Relaxed crystal structures

Ca2MgBi2 (Cmc21), relaxed in r2SCAN:
{"group": "Cmc2_1", "cell": {"a": 4.728, "b": 17.668, "c": 7.582}, "sites": [["Ca", "4a", 0, 0.0251, 0], ["Ca", "4a", 0, 0.1987, 0.3286], ["Mg", "4a", 0, 0.4017, 0.1671], ["Bi", "4a", 0, 0.1778, 0.7706], ["Bi", "4a", 0, 0.4334, 0.7823]]}

CaBi2 (Cmcm), relaxed in PBEsol:
{"group": "Cmcm", "cell": {"a": 4.716, "b": 16.823, "c": 4.511}, "sites": [["Ca", "4c", 0, 0.0981, 0.25], ["Bi", "4c", 0, 0.4336, 0.25], ["Bi", "4c", 0, 0.7424, 0.25]]}

Ca2In5Bi (Pbam), relaxed in r2SCAN:
{"group": "Pbam", "cell": {"a": 6.764, "b": 13.533, "c": 4.681}, "sites": [["Ca", "4g", 0.2303, 0.3799, 0], ["In", "2b", 0, 0, 0.5], ["In", "4g", 0.2217, 0.1345, 0], ["In", "4h", 0.0249, 0.7531, 0.5], ["Bi", "2d", 0, 0.5, 0.5]]}

Ca2In5Bi (P4/mmm), relaxed in r2SCAN:
{"group": "P4/mmm", "cell": {"a": 4.662, "c": 9.849}, "sites": [["Ca", "1a", 0, 0, 0], ["Ca", "1b", 0, 0, 0.5], ["Bi", "1c", 0.5, 0.5, 0], ["In", "1d", 0.5, 0.5, 0.5], ["In", "4i", 0, 0.5, 0.2614]]}

Ba2CaBi2 (Cmc21), relaxed in r2SCAN:
{"group": "Cmc2_1", "cell": {"a": 5.18, "b": 19.384, "c": 8.83}, "sites": [["Ba", "4a", 0, 0.0375, 0], ["Ba", "4a", 0, 0.2022, 0.3381], ["Ca", "4a", 0, 0.4044, 0.151], ["Bi", "4a", 0, 0.176, 0.7411], ["Bi", "4a", 0, 0.4388, 0.7928]]}

Ba2CaBi2 (Pnma), relaxed in r2SCAN:
{"group": "Pnma", "cell": {"a": 12.844, "b": 5.12, "c": 13.115}, "sites": [["Ba", "4c", 0.0573, 0.25, 0.8729], ["Ba", "4c", 0.8875, 0.25, 0.5556], ["Ca", "4c", 0.2182, 0.25, 0.1842], ["Bi", "4c", 0.989, 0.25, 0.3031], ["Bi", "4c", 0.3001, 0.25, 0.5273]]}

Ca5Si2Bi (I4/mcm), relaxed in r2SCAN:
{"group": "I4/mcm", "cell": {"a": 7.811, "c": 14.899}, "sites": [["Ca", "4c", 0, 0, 0], ["Ca", "16l", 0.1698, 0.6698, 0.1381], ["Si", "8h", 0.3859, 0.8859, 0], ["Bi", "4a", 0, 0, 0.25]]}
